Relaxed structures from a DFT study of interstitial H in amorphous In-Ga oxide (In:Ga = 1:2)

They can include metastable forms and reference structures, such as a clean host or a free molecule. Learned potentials proposed many of the starting structures, and made any amorphous part.

A periodic cell (Ga48HIn24O108, charge +1), relaxed in r2SCAN:
181
Lattice="13.0232 0 0 0 13.0232 0 0 0 13.0232" pbc="T T T"
In 6.488 0.053 0.1
O 10.82 7.282 0.057
O 2.168 10.388 0.083
O 0.471 7.19 0.16
Ga 11.273 10.658 0.422
In 10.229 5.305 0.464
Ga 9.234 8.202 0.499
O 9.538 10.067 0.52
O 2.963 1.013 0.7
O 0.546 2.229 0.677
O 8.396 6.417 0.698
Ga 2.684 12.166 0.69
O 9.368 3.362 0.757
O 12.091 4.368 0.765
O 8.9 12.551 1.021
Ga 7.535 3.385 1.098
In 2.251 8.379 1.102
In 3.526 4.775 1.178
Ga 0.503 5.667 1.244
O 11.126 1.323 1.297
O 6.745 1.759 1.431
O 6.871 9.534 1.444
In 5.884 7.574 1.588
O 0.937 12.654 1.555
In 5.08 10.635 1.669
Ga 8.163 10.897 1.719
Ga 12.039 2.892 2.022
O 5.233 5.598 1.957
Ga 1.717 1.572 2.092
O 2.165 6.226 2.071
O 4.197 8.735 2.077
O 6.557 12.145 2.09
O 11.645 10.987 2.159
O 3.431 11.657 2.288
O 9.385 8.36 2.425
O 2.723 3.431 2.623
In 10.12 12.991 2.691
O 7.707 4.141 2.78
O 1.684 9.3 2.847
Ga 6.789 0.769 3.046
O 12.843 5.261 3
O 10.027 5.687 3.011
In 0.626 11.125 3.016
O 0.287 2.241 3.178
O 6.912 6.963 3.316
Ga 6.194 5.068 3.444
Ga 8.744 7.014 3.433
O 2.749 1.001 3.522
O 10.802 2.964 3.511
In 10.652 9.597 3.537
O 8.983 11.076 3.454
Ga 9.345 4.021 3.678
O 8.489 0.909 3.76
Ga 3.911 2.374 3.766
In 1.67 4.977 3.89
Ga 11.591 6.171 3.981
O 11.903 7.942 3.96
Ga 3.281 9.207 4.005
Ga 3.479 12.381 4.035
O 5.271 0.891 4.074
O 5.219 3.613 4.063
O 11.31 0.039 4.42
O 4.451 10.698 4.364
O 12.399 10.348 4.596
O 1.779 11.791 4.555
In 12.262 1.98 4.934
O 4.392 7.973 4.956
O 3.176 5.395 5.127
Ga 0.204 8.614 5.187
O 8.671 7.253 5.262
O 8.847 4.391 5.38
O 6.25 5.424 5.373
O 0.822 6.658 5.417
In 6.413 7.606 5.402
O 1.998 9.018 5.402
O 0.547 3.918 5.602
In 8.222 11.059 5.596
O 3.494 2.613 5.667
Ga 4.566 4.443 5.737
O 10.079 9.928 5.654
Ga 11.372 11.611 5.658
In 9.101 1.237 5.751
O 11.181 5.697 5.771
O 6.703 9.682 5.895
Ga 5.077 11.043 6.073
O 3.799 12.594 6.121
O 0.757 1.327 6.231
In 5.335 1.314 6.245
O 7.341 2.155 6.153
In 2.842 7.218 6.22
O 6.483 12.338 6.262
Ga 1.816 2.781 6.435
Ga 7.243 3.995 6.352
O 10.822 2.121 6.481
Ga 12.89 5.458 6.46
Ga 9.372 5.99 6.467
O 9.68 12.366 6.512
In 1.675 12.516 6.46
O 12.764 11.671 6.84
O 12.364 8.458 6.931
Ga 10.58 8.894 7.115
O 5.446 3.597 7.152
O 4.045 5.961 7.482
O 6.521 7.617 7.551
O 8.169 4.985 7.679
O 9.7 7.403 7.797
O 4.883 10.133 7.764
Ga 6.707 9.448 7.939
O 2.27 8.368 8.033
O 7.853 10.976 7.97
O 2.181 3.328 8.115
Ga 11.248 1.829 8.232
O 0.223 5.755 8.214
O 5.577 0.904 8.255
Ga 6.711 12.448 8.326
O 10.534 10.25 8.374
Ga 5.272 6.777 8.561
In 0.352 7.863 8.637
Ga 9.532 11.876 8.599
Ga 12.674 12.005 8.613
O 1.293 12.876 8.641
O 11.185 0.051 8.823
In 4.006 4.181 8.79
Ga 3.546 9.362 8.841
O 8.31 0.311 8.922
O 12.462 3.054 8.895
Ga 0.946 4.252 9.227
Ga 7.45 4.753 9.32
O 9.997 2.668 9.373
O 5.719 5.331 9.623
O 4.484 7.972 9.715
O 7.333 9.067 9.669
O 12.864 10.485 9.652
In 8.995 7.8 9.807
Ga 5.079 0.897 10.002
Ga 8.556 1.745 10.041
O 2.47 5.131 9.963
O 5.737 12.052 9.973
O 7.318 3.109 10.103
O 4.509 2.756 10.222
Ga 11.121 10.068 10.217
O 3.041 10.446 10.241
Ga 1.696 0.557 10.258
Ga 11.367 3.58 10.382
O 10.979 8.217 10.351
O 8.219 5.971 10.514
O 9.708 11.233 10.51
O 3.471 0.276 10.748
O 0.621 7.89 10.681
O 12.966 4.625 10.883
H 9.507 5.135 10.934
O 1.484 2.276 11.003
Ga 4.475 11.306 11.121
In 1.161 10.393 11.309
O 10.289 4.741 11.382
Ga 7.231 9.819 11.395
Ga 5.895 3.263 11.49
In 1.742 6.247 11.486
Ga 4.667 8.028 11.543
O 0.907 12.515 11.542
O 5.99 1.365 11.641
O 9.006 1.062 11.744
O 5.389 9.704 11.723
O 11.688 2.32 11.792
Ga 12.143 7.867 11.936
O 8.281 8.354 11.896
In 3.308 2.113 12.04
O 7.539 11.486 12.138
Ga 9.299 12.192 12.105
Ga 0.397 3.38 12.241
Ga 7.379 6.135 12.198
O 12.228 9.737 12.182
O 3.139 7.525 12.396
O 5.833 7.019 12.538
O 11.158 12.231 12.509
O 7.037 4.285 12.574
O 4.45 3.65 12.727
Ga 10.168 2.003 12.841
O 4.587 11.919 12.901
In 12.75 0.423 12.988
O 1.658 4.67 12.989

A periodic cell (Ga48HIn24O108, charge +1), relaxed in HSE06:
181
Lattice="13.0232 0 0 0 13.0232 0 0 0 13.0232" pbc="T T T"
In 6.493 0.047 0.086
O 10.843 7.272 0.05
O 2.19 10.412 0.065
O 0.492 7.196 0.169
In 10.252 5.296 0.412
Ga 11.285 10.633 0.427
Ga 9.255 8.182 0.496
O 9.551 10.046 0.511
O 2.934 1.005 0.691
O 0.533 2.219 0.68
O 9.374 3.371 0.716
O 8.435 6.394 0.68
Ga 2.688 12.164 0.716
O 12.092 4.373 0.791
O 8.928 12.52 1.033
Ga 7.553 3.386 1.093
In 2.254 8.394 1.077
In 3.528 4.753 1.193
Ga 0.513 5.674 1.248
O 11.112 1.319 1.305
O 6.784 1.748 1.414
O 6.869 9.535 1.455
In 5.867 7.578 1.599
In 5.096 10.641 1.646
O 0.935 12.631 1.57
Ga 8.176 10.88 1.721
Ga 12.026 2.885 2.023
O 5.224 5.605 1.957
O 4.2 8.749 2.049
Ga 1.714 1.573 2.099
O 2.181 6.206 2.071
O 6.568 12.149 2.07
O 11.657 10.936 2.165
O 3.47 11.661 2.29
O 9.394 8.356 2.428
O 2.717 3.42 2.632
In 10.107 12.986 2.703
O 7.713 4.133 2.779
O 1.71 9.319 2.816
Ga 6.798 0.766 3.03
O 12.86 5.298 3.011
O 10.02 5.698 3.045
In 0.611 11.104 3.03
O 0.272 2.228 3.173
O 6.913 6.965 3.308
Ga 6.201 5.071 3.432
Ga 8.741 7.023 3.441
O 2.769 0.988 3.504
O 10.798 2.973 3.511
In 10.653 9.589 3.548
O 8.983 11.06 3.461
Ga 9.348 4.038 3.692
O 8.488 0.894 3.769
Ga 3.919 2.362 3.769
In 1.677 4.98 3.883
O 5.196 3.636 4.042
Ga 11.589 6.174 3.99
O 11.892 7.942 3.995
Ga 3.279 9.2 3.994
Ga 3.457 12.36 4.041
O 5.3 0.92 4.075
O 11.319 0.023 4.403
O 4.427 10.687 4.387
O 12.393 10.337 4.612
O 1.756 11.797 4.553
In 12.257 1.961 4.925
O 4.389 7.955 4.935
O 3.147 5.372 5.16
Ga 0.192 8.604 5.218
O 8.648 7.25 5.269
O 8.839 4.396 5.391
O 6.245 5.427 5.359
In 6.405 7.607 5.404
O 1.991 8.992 5.376
O 0.818 6.661 5.453
O 0.553 3.913 5.586
In 8.221 11.045 5.6
O 3.504 2.598 5.663
Ga 4.568 4.436 5.715
O 10.079 9.925 5.664
Ga 11.366 11.61 5.656
In 9.077 1.236 5.756
O 11.177 5.695 5.778
O 6.703 9.682 5.898
Ga 5.07 11.046 6.081
O 3.783 12.593 6.108
O 0.767 1.339 6.208
In 5.34 1.306 6.237
O 7.333 2.165 6.158
In 2.848 7.216 6.209
O 6.473 12.331 6.268
Ga 1.825 2.791 6.424
Ga 7.234 4.005 6.358
O 10.813 2.098 6.463
Ga 12.886 5.433 6.45
Ga 9.364 5.996 6.472
O 9.659 12.367 6.486
In 1.664 12.534 6.45
O 12.761 11.694 6.834
O 12.37 8.466 6.967
O 5.437 3.619 7.143
Ga 10.584 8.899 7.13
O 4.029 5.982 7.496
O 6.501 7.634 7.548
O 8.161 4.987 7.687
O 9.698 7.412 7.806
O 4.883 10.138 7.771
Ga 6.705 9.455 7.946
O 2.279 8.377 8.023
O 7.845 10.986 7.973
O 2.186 3.333 8.107
O 5.562 0.903 8.244
Ga 11.235 1.837 8.219
O 0.214 5.718 8.204
Ga 6.705 12.456 8.326
O 10.538 10.276 8.363
Ga 5.263 6.786 8.56
In 0.393 7.796 8.615
Ga 9.524 11.891 8.595
Ga 12.668 12.021 8.605
O 1.282 12.897 8.636
O 11.174 0.059 8.793
In 4 4.194 8.787
Ga 3.546 9.367 8.85
O 8.302 0.321 8.918
O 12.461 3.037 8.892
Ga 0.948 4.237 9.23
Ga 7.443 4.752 9.328
O 9.999 2.662 9.376
O 5.716 5.338 9.608
O 4.492 7.985 9.72
O 7.361 9.078 9.67
O 12.852 10.534 9.685
In 8.992 7.791 9.82
Ga 5.071 0.911 9.993
Ga 8.559 1.744 10.047
O 2.461 5.135 9.959
O 5.727 12.071 9.97
O 7.327 3.112 10.123
Ga 1.689 0.584 10.248
O 4.519 2.773 10.219
Ga 11.112 10.088 10.192
O 3.038 10.455 10.245
Ga 11.377 3.566 10.38
O 10.935 8.266 10.394
O 8.21 5.971 10.521
O 9.723 11.264 10.504
O 3.462 0.297 10.734
O 0.571 7.803 10.651
O 12.971 4.596 10.882
H 9.51 5.139 10.914
O 1.504 2.291 11.007
Ga 4.482 11.307 11.12
O 10.305 4.763 11.343
In 1.157 10.469 11.318
Ga 7.239 9.811 11.405
Ga 5.889 3.259 11.502
In 1.743 6.234 11.493
Ga 4.669 8.033 11.548
O 0.893 12.561 11.539
O 5.971 1.363 11.646
O 9.015 1.051 11.746
O 5.396 9.708 11.712
O 11.687 2.326 11.801
Ga 12.156 7.88 11.933
O 8.267 8.34 11.911
In 3.317 2.092 12.04
O 7.553 11.482 12.14
Ga 9.314 12.185 12.114
Ga 0.41 3.368 12.243
Ga 7.377 6.139 12.21
O 12.293 9.731 12.219
O 3.127 7.54 12.373
O 11.172 12.215 12.531
O 7.012 4.292 12.587
O 5.836 7.035 12.553
O 4.432 3.631 12.737
Ga 10.174 1.992 12.84
O 4.601 11.924 12.894
In 12.751 0.41 13.021
O 1.653 4.671 12.993

A periodic cell (Ga48In24O108), relaxed in r2SCAN:
180
Lattice="13.0232 0 0 0 13.0232 0 0 0 13.0232" pbc="T T T"
In 6.512 0.054 0.112
In 10.247 5.284 0.058
O 10.872 7.307 0.059
O 2.181 10.401 0.083
O 0.495 7.213 0.158
Ga 11.285 10.665 0.427
Ga 9.272 8.179 0.526
O 0.543 2.239 0.642
O 9.562 10.064 0.571
O 2.964 1.025 0.692
O 9.386 3.393 0.671
O 12.081 4.395 0.722
O 8.461 6.386 0.665
Ga 2.701 12.177 0.692
O 8.901 12.555 1.028
Ga 7.578 3.393 1.096
In 2.252 8.383 1.102
In 3.517 4.793 1.176
Ga 0.482 5.681 1.232
O 11.122 1.35 1.273
O 6.775 1.768 1.438
O 6.869 9.547 1.495
In 5.876 7.591 1.634
O 0.945 12.666 1.551
In 5.091 10.652 1.708
Ga 8.18 10.895 1.734
Ga 12.005 2.941 2.002
O 5.214 5.61 1.987
Ga 1.71 1.598 2.076
O 2.148 6.241 2.075
O 4.189 8.752 2.101
O 6.566 12.161 2.107
O 11.671 10.989 2.161
O 3.436 11.678 2.297
O 9.376 8.364 2.453
O 2.715 3.441 2.617
In 10.117 0.001 2.686
O 7.718 4.132 2.788
O 1.686 9.314 2.846
O 12.825 5.256 2.991
In 0.637 11.141 3.018
Ga 6.789 0.786 3.056
O 0.266 2.269 3.144
O 10.015 5.711 3.113
O 6.921 6.952 3.334
Ga 6.201 5.056 3.449
O 2.735 1.014 3.513
O 10.78 2.96 3.499
Ga 8.752 7.024 3.48
In 10.664 9.606 3.534
O 9 11.091 3.466
Ga 9.349 4.053 3.703
O 8.488 0.916 3.775
Ga 3.894 2.388 3.767
In 1.657 4.996 3.883
Ga 11.593 6.181 3.998
O 11.915 7.951 3.965
Ga 3.284 9.214 4.006
Ga 3.492 12.403 4.044
O 5.26 0.893 4.078
O 5.22 3.606 4.064
O 11.325 0.043 4.402
O 4.459 10.705 4.367
O 12.406 10.359 4.598
O 1.794 11.797 4.558
In 12.263 1.99 4.911
O 4.398 7.984 4.964
O 3.186 5.41 5.095
Ga 0.208 8.625 5.192
O 8.649 7.256 5.312
O 8.852 4.373 5.421
O 6.255 5.41 5.384
O 0.825 6.663 5.41
In 6.411 7.596 5.425
O 2.003 9.02 5.404
O 0.54 3.935 5.6
In 8.231 11.059 5.603
O 3.47 2.625 5.658
Ga 4.562 4.454 5.737
O 10.086 9.922 5.659
Ga 11.377 11.62 5.654
In 9.114 1.254 5.762
O 11.186 5.715 5.8
O 6.711 9.678 5.9
Ga 5.098 11.03 6.078
O 3.807 12.598 6.123
O 0.753 1.333 6.213
O 7.35 2.145 6.182
In 2.85 7.216 6.222
In 5.335 1.323 6.255
O 6.486 12.34 6.26
Ga 1.799 2.794 6.43
Ga 7.244 3.987 6.39
O 10.849 2.116 6.475
Ga 12.894 5.476 6.475
Ga 9.371 5.986 6.504
O 9.695 12.374 6.503
In 1.684 12.53 6.459
O 12.776 11.683 6.829
O 12.375 8.473 6.937
O 5.429 3.551 7.124
Ga 10.582 8.894 7.13
O 4.06 5.941 7.456
O 6.504 7.611 7.563
O 8.162 4.984 7.716
O 9.717 7.402 7.824
O 4.915 10.134 7.784
O 2.297 8.37 8.036
Ga 6.743 9.43 7.964
O 7.868 10.98 7.954
O 2.158 3.319 8.118
Ga 11.262 1.853 8.242
O 0.27 5.798 8.213
O 5.558 0.882 8.265
Ga 6.709 12.438 8.326
O 10.566 10.281 8.362
Ga 5.292 6.719 8.577
Ga 9.541 11.886 8.595
Ga 12.681 12.008 8.603
O 1.302 12.884 8.631
In 0.366 7.901 8.65
O 11.204 0.065 8.819
In 3.998 4.139 8.776
O 8.303 0.298 8.921
O 12.415 3.157 8.88
Ga 3.589 9.337 8.854
Ga 0.944 4.276 9.238
O 9.972 2.645 9.328
Ga 7.503 4.751 9.393
O 5.684 5.222 9.57
O 12.889 10.485 9.636
O 4.518 7.937 9.728
O 7.429 9.078 9.664
In 9.061 7.717 9.88
Ga 5.072 0.876 10.022
Ga 8.557 1.74 10.031
O 2.496 5.129 9.955
O 5.75 12.046 9.987
O 7.312 3.092 10.129
O 4.487 2.721 10.229
Ga 11.138 10.082 10.205
Ga 1.694 0.556 10.255
Ga 11.274 3.728 10.33
O 11.047 8.23 10.324
O 3.072 10.423 10.25
O 7.914 6.143 10.493
O 9.732 11.248 10.508
O 0.68 7.94 10.692
O 3.46 0.258 10.765
O 13.003 4.698 10.887
O 1.457 2.28 10.977
O 10.187 4.944 11.07
Ga 4.5 11.287 11.139
In 1.184 10.386 11.299
Ga 7.279 9.816 11.379
Ga 5.88 3.253 11.493
In 1.753 6.239 11.481
O 0.887 12.51 11.523
Ga 4.693 8.022 11.561
O 9.009 1.049 11.732
O 5.981 1.355 11.659
O 11.663 2.402 11.736
O 5.431 9.695 11.706
Ga 12.178 7.895 11.927
O 8.357 8.406 11.921
In 3.269 2.138 12.029
O 7.558 11.483 12.146
Ga 9.308 12.196 12.106
Ga 0.344 3.407 12.217
Ga 7.357 6.114 12.236
O 12.243 9.766 12.175
O 3.155 7.521 12.402
O 11.16 12.245 12.524
O 6.996 4.279 12.599
O 5.843 7.052 12.605
O 4.423 3.668 12.711
Ga 10.182 2.011 12.794
O 4.605 11.907 12.916
In 12.76 0.429 12.986
O 1.654 4.675 12.998

A periodic cell (Ga48HIn24O108, charge -1), relaxed in r2SCAN:
181
Lattice="13.0232 0 0 0 13.0232 0 0 0 13.0232" pbc="T T T"
O 2.376 10.582 0.009
In 9.992 5.246 0.068
Ga 11.431 10.579 0.441
O 2.873 1.275 0.52
Ga 9.173 8.224 0.508
O 9.671 10.029 0.473
O 0.457 2.387 0.583
O 9.196 3.343 0.642
Ga 2.741 12.415 0.61
O 8.3 6.497 0.735
O 11.711 4.311 0.872
Ga 7.374 3.5 0.996
O 9.079 12.512 1.04
In 2.45 8.696 1.088
In 3.516 4.956 1.212
O 11.076 1.284 1.348
O 6.697 1.797 1.295
In 5.146 10.7 1.354
O 6.947 9.533 1.54
O 0.933 12.783 1.463
Ga 8.186 10.937 1.634
Ga 0.274 6.696 1.691
In 5.972 7.626 1.686
H 12.683 8.096 1.926
O 6.617 12.19 1.924
Ga 1.596 1.655 1.994
O 2.124 6.505 2.033
Ga 11.829 2.881 2.077
O 5.163 5.719 2.125
O 4.3 8.854 2.068
O 11.672 11.028 2.186
O 3.579 11.818 2.15
O 9.445 8.338 2.461
O 2.699 3.601 2.656
O 7.637 4.134 2.747
O 1.77 9.477 2.828
In 10.146 12.945 2.752
Ga 6.748 0.757 2.92
O 12.819 5.444 3.039
In 0.618 11.252 2.997
O 0.189 2.305 3.142
O 9.961 5.674 3.215
O 2.696 1.073 3.378
O 6.952 6.961 3.429
O 9.008 11.069 3.423
Ga 6.206 5.084 3.518
In 10.7 9.595 3.534
O 10.675 2.937 3.597
Ga 8.78 7.068 3.561
O 8.428 0.926 3.713
Ga 3.874 2.407 3.705
Ga 9.22 4.025 3.746
O 5.206 0.897 3.938
In 1.643 5.03 3.909
Ga 3.538 12.445 3.913
Ga 3.299 9.236 4.023
O 5.208 3.609 4.052
Ga 11.513 6.118 4.155
O 11.746 7.905 4.292
O 4.409 10.709 4.327
O 11.373 0.015 4.432
O 1.831 11.869 4.487
O 12.444 10.344 4.599
O 4.38 7.929 4.931
In 12.226 1.985 4.963
O 3.11 5.282 5.304
Ga 0.182 8.619 5.301
O 8.686 7.218 5.406
O 1.991 8.975 5.391
O 8.736 4.326 5.476
O 6.227 5.377 5.468
In 6.388 7.532 5.51
In 8.183 11.049 5.503
O 3.54 2.53 5.647
O 0.531 3.872 5.56
O 0.819 6.628 5.564
O 10.081 9.947 5.642
In 8.986 1.254 5.715
Ga 4.586 4.327 5.737
Ga 11.358 11.592 5.67
O 6.489 12.291 5.831
O 11.181 5.55 5.915
O 6.714 9.599 5.9
Ga 5.107 11.019 5.996
O 3.814 12.59 6.077
In 5.37 1.126 6.197
O 0.776 1.301 6.171
O 7.251 2.138 6.287
In 2.892 7.201 6.27
Ga 1.843 2.752 6.375
In 1.69 12.487 6.424
O 10.721 2.103 6.48
O 9.635 12.388 6.459
Ga 7.23 3.984 6.638
Ga 12.921 5.339 6.563
Ga 9.393 5.92 6.588
O 12.754 11.664 6.845
O 12.383 8.526 7.038
Ga 10.563 8.87 7.09
O 5.394 3.633 7.278
O 4.125 6.107 7.636
O 6.554 7.567 7.653
O 4.853 10.105 7.687
O 8.383 4.896 7.889
O 9.771 7.395 7.873
Ga 6.684 9.436 7.92
O 7.757 11.032 7.859
O 2.145 3.305 8.057
O 2.281 8.327 8.063
O 5.474 0.575 8.261
Ga 10.972 1.834 8.27
O 0.184 5.584 8.322
O 10.46 10.295 8.285
Ga 9.47 11.935 8.476
In 0.392 7.653 8.607
Ga 12.656 12.078 8.605
O 1.338 12.792 8.581
Ga 6.688 12.291 8.726
O 11.105 0.045 8.776
In 3.879 4.308 8.761
Ga 5.417 6.732 8.815
Ga 3.567 9.345 8.841
O 8.238 0.29 8.955
O 12.277 2.941 8.951
O 9.706 2.594 9.448
Ga 0.912 3.813 9.456
O 7.382 9.122 9.63
Ga 8.574 4.512 9.74
In 8.965 7.818 9.844
O 4.606 8.099 9.806
O 12.735 10.672 9.811
Ga 4.986 1.184 9.909
O 2.318 4.968 10.035
O 5.301 5.374 10.045
Ga 10.99 10.162 10.078
O 5.955 11.326 10.108
Ga 1.873 0.48 10.168
O 7.269 3.282 10.154
O 2.991 10.396 10.238
Ga 8.149 1.622 10.252
O 4.415 2.865 10.282
O 7.894 6.162 10.404
O 3.644 0.078 10.474
Ga 11.278 3.393 10.514
O 10.895 8.383 10.464
O 9.58 11.267 10.451
O 1.542 2.23 10.586
O 0.554 7.861 10.635
O 6.42 1.014 11.025
O 12.835 4.397 11.023
O 10.021 4.693 10.988
Ga 4.379 11.375 11.105
Ga 5.767 3.984 11.235
Ga 7.03 9.973 11.267
In 1.142 10.43 11.352
In 1.718 6.24 11.463
Ga 4.576 8.111 11.644
O 1.067 12.586 11.558
O 11.41 2.058 11.802
O 8.84 0.899 11.882
Ga 12.098 7.802 11.909
In 2.96 2.721 12.029
O 8.056 8.395 11.954
O 5.256 9.764 12.055
Ga 7.304 6.456 12.155
Ga 9.371 12.059 12.151
O 2.937 7.689 12.353
O 7.59 11.376 12.366
O 11.291 12.076 12.407
O 7.037 4.538 12.53
O 12.62 9.5 12.579
O 4.563 3.811 12.741
O 5.635 7.029 12.667
In 12.713 0.578 12.791
Ga 0.157 4.047 12.79
O 1.969 4.519 12.829
O 4.641 12.183 12.791
In 6.575 0.175 12.911
O 0.144 6.474 12.863
O 10.653 7.227 12.922
Ga 9.985 1.861 12.954

A periodic cell (Ga48HIn24O108, charge -1), relaxed in HSE06:
181
Lattice="13.0232 0 0 0 13.0232 0 0 0 13.0232" pbc="T T T"
In 10.024 5.242 0.039
O 2.367 10.606 0.005
Ga 11.434 10.562 0.441
O 2.852 1.268 0.509
Ga 9.196 8.208 0.498
O 9.678 10.013 0.474
O 0.445 2.364 0.591
O 9.201 3.355 0.611
Ga 2.756 12.416 0.632
O 8.347 6.473 0.711
O 11.72 4.301 0.876
Ga 7.392 3.503 0.993
In 2.462 8.724 1.075
O 9.092 12.482 1.051
In 3.513 4.938 1.226
O 6.721 1.793 1.283
O 11.05 1.286 1.36
In 5.163 10.715 1.363
O 6.938 9.54 1.549
O 0.935 12.769 1.472
Ga 8.197 10.919 1.644
Ga 0.3 6.694 1.686
In 5.951 7.636 1.69
H 12.753 8.121 1.905
O 6.629 12.197 1.916
Ga 1.58 1.626 2
O 2.141 6.487 2.037
Ga 11.816 2.872 2.082
O 5.159 5.724 2.116
O 4.303 8.872 2.051
O 11.695 10.975 2.185
O 3.606 11.826 2.159
O 9.447 8.339 2.463
O 2.696 3.607 2.674
O 7.64 4.136 2.747
O 1.794 9.495 2.812
In 10.121 12.95 2.764
Ga 6.749 0.762 2.912
O 12.83 5.468 3.048
In 0.611 11.234 3.009
O 0.172 2.283 3.141
O 9.955 5.685 3.239
O 2.712 1.073 3.365
O 6.946 6.972 3.416
O 9.01 11.061 3.434
Ga 6.203 5.09 3.506
In 10.7 9.592 3.539
O 10.671 2.95 3.601
Ga 8.77 7.076 3.56
O 8.421 0.922 3.725
Ga 3.871 2.411 3.715
Ga 9.218 4.038 3.759
O 5.218 0.911 3.942
In 1.65 5.042 3.905
Ga 3.528 12.443 3.923
O 5.198 3.623 4.043
Ga 3.292 9.236 4.028
Ga 11.514 6.129 4.154
O 11.756 7.911 4.282
O 4.389 10.708 4.345
O 11.36 0.008 4.424
O 1.815 11.885 4.485
O 12.436 10.342 4.609
O 4.377 7.936 4.936
In 12.219 1.972 4.959
O 3.108 5.289 5.3
Ga 0.171 8.614 5.316
O 8.663 7.212 5.404
O 1.979 8.956 5.373
O 0.533 3.877 5.548
O 8.726 4.328 5.485
O 6.221 5.389 5.45
In 6.382 7.534 5.51
In 8.181 11.036 5.513
O 3.543 2.536 5.649
O 0.816 6.63 5.587
O 10.082 9.945 5.649
In 8.968 1.245 5.725
Ga 4.586 4.334 5.725
Ga 11.35 11.591 5.668
O 6.486 12.274 5.825
O 11.176 5.564 5.914
O 6.714 9.596 5.907
Ga 5.107 11.011 6.001
O 3.806 12.597 6.066
In 5.379 1.1 6.187
O 0.78 1.32 6.157
O 7.242 2.137 6.29
In 2.89 7.202 6.262
Ga 1.845 2.771 6.369
In 1.681 12.511 6.415
O 10.712 2.08 6.471
O 9.617 12.384 6.45
Ga 7.223 3.987 6.642
Ga 12.914 5.332 6.554
Ga 9.383 5.926 6.589
O 12.752 11.688 6.833
O 12.381 8.519 7.053
Ga 10.566 8.876 7.102
O 5.395 3.672 7.274
O 4.086 6.112 7.651
O 6.518 7.577 7.654
O 4.846 10.108 7.692
O 8.386 4.891 7.894
O 9.752 7.41 7.87
Ga 6.674 9.438 7.931
O 7.749 11.033 7.868
O 2.145 3.323 8.05
O 2.281 8.34 8.05
O 5.481 0.574 8.26
Ga 10.971 1.833 8.263
O 0.177 5.566 8.311
O 10.465 10.306 8.284
Ga 9.471 11.937 8.482
In 0.416 7.621 8.589
Ga 12.658 12.079 8.596
O 1.336 12.798 8.571
Ga 6.69 12.291 8.742
O 11.107 0.044 8.754
In 3.873 4.311 8.767
Ga 5.383 6.739 8.809
Ga 3.558 9.351 8.848
O 8.239 0.284 8.965
O 12.278 2.927 8.954
O 9.711 2.579 9.449
Ga 0.913 3.821 9.453
O 7.388 9.123 9.635
Ga 8.576 4.51 9.746
In 8.96 7.819 9.847
O 4.588 8.1 9.815
O 12.737 10.684 9.808
Ga 4.99 1.183 9.909
O 2.312 4.979 10.039
O 5.308 5.373 10.032
Ga 10.998 10.162 10.073
O 5.949 11.322 10.11
Ga 1.878 0.49 10.155
O 7.286 3.279 10.182
O 2.985 10.403 10.245
Ga 8.155 1.616 10.261
O 4.428 2.865 10.279
O 7.922 6.16 10.424
O 3.645 0.079 10.47
Ga 11.284 3.372 10.513
O 10.875 8.394 10.467
O 9.607 11.282 10.454
O 1.575 2.24 10.571
O 0.533 7.8 10.608
O 6.424 1 11.022
O 12.837 4.369 11.031
O 10.034 4.676 10.979
Ga 4.381 11.376 11.108
Ga 5.761 3.991 11.236
Ga 7.029 9.964 11.277
In 1.136 10.483 11.352
In 1.716 6.231 11.48
O 1.037 12.613 11.53
Ga 4.574 8.112 11.651
O 11.411 2.045 11.809
O 8.843 0.891 11.892
Ga 12.111 7.801 11.889
In 2.96 2.72 12.032
O 8.056 8.392 11.963
O 5.254 9.764 12.049
Ga 7.312 6.452 12.166
Ga 9.379 12.053 12.157
O 2.932 7.694 12.356
O 7.598 11.377 12.356
O 11.294 12.075 12.436
O 7.008 4.543 12.544
O 12.621 9.51 12.538
O 4.541 3.818 12.734
O 5.651 7.05 12.673
In 12.709 0.568 12.8
Ga 0.159 4.02 12.793
O 1.962 4.504 12.84
O 4.653 12.178 12.795
In 6.584 0.167 12.905
O 0.153 6.477 12.864
O 10.678 7.223 12.911
Ga 9.986 1.861 12.954
